Relaxed structures from a DFT study of CH2N(CH2)CHCH adsorbed on Ni-terminated δ-Ni2Si(100) (axes b < a < c)

They can include metastable forms and reference structures, such as a clean host or a free molecule. Learned potentials proposed many of the starting structures, and made any amorphous part.

A slab (C4H6NNi48Si24), relaxed in rev-vdW-DF2 with the first 32 atoms held:
83
Lattice="10.2355 0 0 -0.551 10.2207 0 0 0 22.5" pbc="T T F"
Ni 0.311 1.679 6
Ni 7.85 4.234 6
Ni 5.154 6.789 6
Ni 2.457 9.344 6
Ni 4.737 0.949 6.646
Ni 2.041 3.504 6.646
Ni 9.58 6.059 6.646
Ni 6.883 8.614 6.646
Si 9.008 0.055 6.872
Si 6.311 2.61 6.872
Si 3.615 5.165 6.872
Si 0.918 7.72 6.872
Si 2.542 1.332 7.232
Si -0.155 3.887 7.232
Si 7.384 6.443 7.232
Si 4.687 8.998 7.232
Ni 8.507 2.226 7.459
Ni 5.81 4.782 7.459
Ni 3.114 7.337 7.459
Ni 0.417 9.892 7.459
Ni 6.777 0.401 8.104
Ni 4.081 2.956 8.104
Ni 1.384 5.511 8.104
Ni 8.923 8.067 8.104
Ni 0.762 2.154 8.508
Ni 8.3 4.709 8.508
Ni 5.604 7.264 8.508
Ni 2.907 9.819 8.508
Ni 9.268 0.329 9.154
Ni 6.571 2.884 9.154
Ni 3.874 5.439 9.154
Ni 1.178 7.994 9.154
Si 2.287 3.77 9.282
Si 4.993 1.222 9.353
Si 9.841 6.323 9.4
Si 7.141 8.884 9.354
Si 8.739 2.464 9.775
Si 6.053 5.018 9.793
Si 3.34 7.594 9.789
Si 0.638 10.134 9.773
Ni 2.782 1.591 9.945
Ni 7.62 6.685 9.928
Ni 4.917 9.24 9.923
Ni 0.081 4.131 9.955
Ni 7.162 0.817 10.516
Ni 1.801 5.975 10.527
Ni 9.327 8.467 10.526
Ni 4.516 3.401 10.559
Ni 0.402 1.764 11.025
Ni 5.202 6.825 11.035
Ni 7.915 4.284 11.053
Ni 2.488 9.447 11.054
Ni 2.09 3.556 11.501
Ni 4.676 0.977 11.586
Ni 6.854 8.584 11.59
Ni 9.614 5.934 11.663
Ni 8.473 2.172 12.108
Si 6.253 2.557 12.241
Ni 5.819 4.763 12.235
Si 3.611 5.163 12.202
Ni 3.116 7.386 12.187
Si 0.851 7.676 12.212
Ni 0.337 9.857 12.152
Si 7.412 6.409 12.257
Si 4.675 9.042 12.256
Si 8.366 10.19 12.298
Si 2.41 1.344 12.351
Si -0.026 3.746 12.429
Ni 6.739 0.397 12.89
Ni 1.497 5.612 12.934
Ni 8.898 8.013 12.891
Ni 4.053 2.988 12.959
C 2.903 1.758 14.128
C 0.264 3.201 14.33
H 0.241 2.108 14.422
H 3.608 1.056 14.591
C 2.667 2.95 14.843
N 1.524 3.715 14.821
H 9.688 3.649 14.926
C 1.621 5.132 14.865
H 2.568 5.461 15.31
H 0.744 5.588 15.347
H 3.379 3.278 15.611

A slab (C4H6NNi48Si24), relaxed in rev-vdW-DF2 with the first 32 atoms held:
83
Lattice="10.2355 0 0 -0.551 10.2207 0 0 0 22.5" pbc="T T F"
Ni 0.311 1.679 6
Ni 7.85 4.234 6
Ni 5.154 6.789 6
Ni 2.457 9.344 6
Ni 4.737 0.949 6.646
Ni 2.041 3.504 6.646
Ni 9.58 6.059 6.646
Ni 6.883 8.614 6.646
Si 9.008 0.055 6.872
Si 6.311 2.61 6.872
Si 3.615 5.165 6.872
Si 0.918 7.72 6.872
Si 2.542 1.332 7.232
Si -0.155 3.887 7.232
Si 7.384 6.443 7.232
Si 4.687 8.998 7.232
Ni 8.507 2.226 7.459
Ni 5.81 4.782 7.459
Ni 3.114 7.337 7.459
Ni 0.417 9.892 7.459
Ni 6.777 0.401 8.104
Ni 4.081 2.956 8.104
Ni 1.384 5.511 8.104
Ni 8.923 8.067 8.104
Ni 0.762 2.154 8.508
Ni 8.3 4.709 8.508
Ni 5.604 7.264 8.508
Ni 2.907 9.819 8.508
Ni 9.268 0.329 9.154
Ni 6.571 2.884 9.154
Ni 3.874 5.439 9.154
Ni 1.178 7.994 9.154
Si 4.982 1.208 9.228
Si 2.296 3.77 9.372
Si 9.838 6.333 9.354
Si 7.142 8.886 9.388
Si 8.757 2.461 9.788
Si 6.033 5.046 9.783
Si 3.335 7.574 9.775
Si 0.641 10.127 9.781
Ni 0.076 4.13 9.923
Ni 7.62 6.69 9.924
Ni 4.925 9.249 9.926
Ni 2.788 1.578 9.955
Ni 1.78 5.905 10.515
Ni 9.306 8.495 10.53
Ni 7.233 0.828 10.563
Ni 4.479 3.433 10.56
Ni 7.902 4.299 11.026
Ni 5.209 6.887 11.044
Ni 0.41 1.73 11.057
Ni 2.513 9.409 11.051
Ni 4.801 0.973 11.432
Ni 2.09 3.42 11.624
Ni 9.564 6.046 11.587
Ni 6.779 8.67 11.658
Si 6.349 2.681 11.955
Ni 3.055 7.254 12.12
Ni 8.56 2.231 12.208
Ni 5.792 4.831 12.226
Ni 0.353 9.841 12.178
Si 2.588 1.173 12.335
Si -0.112 3.885 12.252
Si 3.556 5.072 12.286
Si 7.364 6.492 12.257
Si 0.848 7.652 12.305
Si 4.55 9.013 12.318
Si 8.365 10.214 12.301
Ni 1.37 5.475 12.896
Ni 8.881 8.048 12.899
Ni 6.751 0.641 12.982
Ni 4.227 2.897 12.953
C 3.133 1.658 14.083
C 4.336 9.402 14.238
N 5.387 0.562 14.497
H 3.276 9.356 14.526
C 4.437 1.649 14.627
H 2.396 2.222 14.667
H 4.927 8.702 14.847
C 6.71 0.735 14.92
H 6.934 1.716 15.343
H 6.622 10.086 15.392
H 4.647 2.221 15.537

A slab (C4H6NNi48Si24), relaxed in rev-vdW-DF2 with the first 32 atoms held:
83
Lattice="10.2355 0 0 -0.551 10.2207 0 0 0 22.5" pbc="T T F"
Ni 0.311 1.679 6
Ni 7.85 4.234 6
Ni 5.154 6.789 6
Ni 2.457 9.344 6
Ni 4.737 0.949 6.646
Ni 2.041 3.504 6.646
Ni 9.58 6.059 6.646
Ni 6.883 8.614 6.646
Si 9.008 0.055 6.872
Si 6.311 2.61 6.872
Si 3.615 5.165 6.872
Si 0.918 7.72 6.872
Si 2.542 1.332 7.232
Si -0.155 3.887 7.232
Si 7.384 6.443 7.232
Si 4.687 8.998 7.232
Ni 8.507 2.226 7.459
Ni 5.81 4.782 7.459
Ni 3.114 7.337 7.459
Ni 0.417 9.892 7.459
Ni 6.777 0.401 8.104
Ni 4.081 2.956 8.104
Ni 1.384 5.511 8.104
Ni 8.923 8.067 8.104
Ni 0.762 2.154 8.508
Ni 8.3 4.709 8.508
Ni 5.604 7.264 8.508
Ni 2.907 9.819 8.508
Ni 9.268 0.329 9.154
Ni 6.571 2.884 9.154
Ni 3.874 5.439 9.154
Ni 1.178 7.994 9.154
Si 4.979 1.228 9.34
Si 7.128 8.873 9.259
Si 2.296 3.776 9.374
Si 9.852 6.318 9.355
Si 8.753 2.495 9.735
Si 6.051 5.023 9.793
Si 3.347 7.583 9.796
Si 0.665 10.146 9.752
Ni 7.637 6.69 9.91
Ni 4.92 9.254 9.918
Ni 2.777 1.581 9.957
Ni 0.084 4.139 9.97
Ni 4.479 3.424 10.528
Ni 1.823 5.946 10.535
Ni 7.162 0.941 10.558
Ni 9.437 8.476 10.593
Ni 0.311 1.713 11.016
Ni 5.213 6.837 11.049
Ni 7.901 4.172 11.095
Ni 2.415 9.373 11.08
Ni 6.882 8.606 11.474
Ni 4.741 0.881 11.584
Ni 2.006 3.455 11.615
Ni 9.535 6.053 11.603
Si 8.985 0.068 11.7
Si 6.262 2.546 12.127
Ni 5.78 4.756 12.225
Si 7.348 6.425 12.228
Ni 3.114 7.294 12.226
Si 0.876 7.659 12.183
Si 2.534 1.284 12.284
Si -0.187 3.856 12.318
Si 3.54 5.069 12.316
Si 4.702 8.963 12.263
Ni 0.324 9.886 12.446
Ni 8.515 2.15 12.575
Ni 4.076 2.887 12.874
Ni 1.343 5.486 12.88
Ni 6.86 0.311 12.956
Ni 8.799 8.056 12.984
C 7.943 1.389 14.259
C -0.262 10.083 14.342
H 0.229 0.932 14.57
N 8.681 9.471 14.611
C 8.063 0.082 14.751
H 7.291 2.031 14.869
C 8.615 8.111 14.926
H 0.506 9.556 14.925
H 7.652 7.789 15.328
H 9.509 7.698 15.401
H 6.901 9.947 15.588

A slab (C4H6NNi48Si24), relaxed in rev-vdW-DF2 with the first 32 atoms held:
83
Lattice="10.2355 0 0 -0.551 10.2207 0 0 0 22.5" pbc="T T F"
Ni 0.311 1.679 6
Ni 7.85 4.234 6
Ni 5.154 6.789 6
Ni 2.457 9.344 6
Ni 4.737 0.949 6.646
Ni 2.041 3.504 6.646
Ni 9.58 6.059 6.646
Ni 6.883 8.614 6.646
Si 9.008 0.055 6.872
Si 6.311 2.61 6.872
Si 3.615 5.165 6.872
Si 0.918 7.72 6.872
Si 2.542 1.332 7.232
Si -0.155 3.887 7.232
Si 7.384 6.443 7.232
Si 4.687 8.998 7.232
Ni 8.507 2.226 7.459
Ni 5.81 4.782 7.459
Ni 3.114 7.337 7.459
Ni 0.417 9.892 7.459
Ni 6.777 0.401 8.104
Ni 4.081 2.956 8.104
Ni 1.384 5.511 8.104
Ni 8.923 8.067 8.104
Ni 0.762 2.154 8.508
Ni 8.3 4.709 8.508
Ni 5.604 7.264 8.508
Ni 2.907 9.819 8.508
Ni 9.268 0.329 9.154
Ni 6.571 2.884 9.154
Ni 3.874 5.439 9.154
Ni 1.178 7.994 9.154
Si 2.286 3.761 9.228
Si 5.008 1.213 9.355
Si 9.829 6.345 9.365
Si 7.148 8.888 9.371
Si 6.049 5.033 9.736
Si 3.355 7.594 9.746
Si 8.73 2.48 9.811
Si 0.644 10.125 9.803
Ni 2.789 1.574 9.894
Ni 0.081 4.154 9.907
Ni 7.619 6.685 9.95
Ni 4.924 9.244 9.941
Ni 7.202 0.833 10.529
Ni 9.335 8.5 10.538
Ni 4.606 3.364 10.596
Ni 1.762 6.097 10.619
Ni 5.186 6.799 11.023
Ni 0.325 1.686 11.087
Ni 7.75 4.269 11.104
Ni 2.495 9.314 11.055
Ni 2.014 3.469 11.402
Ni 4.676 0.96 11.598
Ni 9.572 5.978 11.615
Ni 6.853 8.579 11.602
Si 3.595 5.166 11.71
Si 2.489 1.266 12.2
Ni 8.445 2.185 12.243
Si -0.198 3.822 12.207
Ni 0.384 9.812 12.241
Si 6.199 2.563 12.255
Si 7.353 6.401 12.268
Si 0.858 7.588 12.292
Si 4.663 9.006 12.256
Si 8.383 10.19 12.325
Ni 5.672 4.78 12.543
Ni 3.151 7.319 12.496
Ni 6.723 0.38 12.889
Ni 8.886 7.995 12.9
Ni 3.774 3.001 12.973
Ni 1.494 5.287 12.954
C 2.475 3.76 14.177
C 5.048 5.108 14.483
C 3.728 7.159 14.458
H 1.632 3.181 14.569
C 2.615 5.031 14.743
N 3.827 5.773 14.674
H 4.66 7.673 14.719
H 5.883 5.748 14.796
H 5.043 4.136 14.987
H 2.848 7.592 14.951
H 1.935 5.422 15.514

A slab (C4H6NNi48Si24), relaxed in rev-vdW-DF2 with the first 32 atoms held:
83
Lattice="10.2355 0 0 -0.551 10.2207 0 0 0 22.5" pbc="T T F"
Ni 0.311 1.679 6
Ni 7.85 4.234 6
Ni 5.154 6.789 6
Ni 2.457 9.344 6
Ni 4.737 0.949 6.646
Ni 2.041 3.504 6.646
Ni 9.58 6.059 6.646
Ni 6.883 8.614 6.646
Si 9.008 0.055 6.872
Si 6.311 2.61 6.872
Si 3.615 5.165 6.872
Si 0.918 7.72 6.872
Si 2.542 1.332 7.232
Si -0.155 3.887 7.232
Si 7.384 6.443 7.232
Si 4.687 8.998 7.232
Ni 8.507 2.226 7.459
Ni 5.81 4.782 7.459
Ni 3.114 7.337 7.459
Ni 0.417 9.892 7.459
Ni 6.777 0.401 8.104
Ni 4.081 2.956 8.104
Ni 1.384 5.511 8.104
Ni 8.923 8.067 8.104
Ni 0.762 2.154 8.508
Ni 8.3 4.709 8.508
Ni 5.604 7.264 8.508
Ni 2.907 9.819 8.508
Ni 9.268 0.329 9.154
Ni 6.571 2.884 9.154
Ni 3.874 5.439 9.154
Ni 1.178 7.994 9.154
Si 9.844 6.321 9.325
Si 7.133 8.877 9.293
Si 4.989 1.227 9.361
Si 2.306 3.773 9.365
Si 0.662 10.156 9.719
Si 8.755 2.479 9.752
Si 6.043 5.025 9.794
Si 3.347 7.595 9.798
Ni 0.085 4.127 9.933
Ni 7.631 6.69 9.92
Ni 4.933 9.258 9.941
Ni 2.776 1.577 9.959
Ni 4.489 3.406 10.534
Ni 1.824 5.932 10.521
Ni 7.178 0.956 10.584
Ni 9.416 8.519 10.563
Ni 7.884 4.209 11.046
Ni 0.327 1.635 11.067
Ni 5.196 6.832 11.05
Ni 2.341 9.377 11.109
Ni 6.897 8.561 11.512
Ni 4.713 0.87 11.594
Ni 1.998 3.455 11.6
Ni 9.526 6.045 11.55
Si 8.965 0.021 11.84
Si 0.858 7.662 12.106
Si 6.244 2.519 12.2
Si -0.184 3.887 12.244
Ni 5.779 4.743 12.213
Ni 3.089 7.287 12.217
Si 2.499 1.285 12.293
Si 3.537 5.068 12.313
Si 7.371 6.408 12.27
Si 4.675 8.941 12.269
Ni 8.52 2.213 12.488
Ni 0.315 9.888 12.632
Ni 6.826 0.263 12.915
Ni 4.048 2.883 12.883
Ni 1.325 5.497 12.863
Ni 8.929 8.056 12.988
C -0.352 9.002 14.368
C 8.898 2.113 14.487
C 7.175 10.215 14.658
C 10.17 0.087 14.806
N 8.939 0.717 14.765
H 9.846 2.586 14.766
H 0.537 8.557 14.837
H 8.035 2.604 14.957
H 7.288 9.184 15.002
H 6.913 0.541 15.174
H 0.694 0.693 15.314
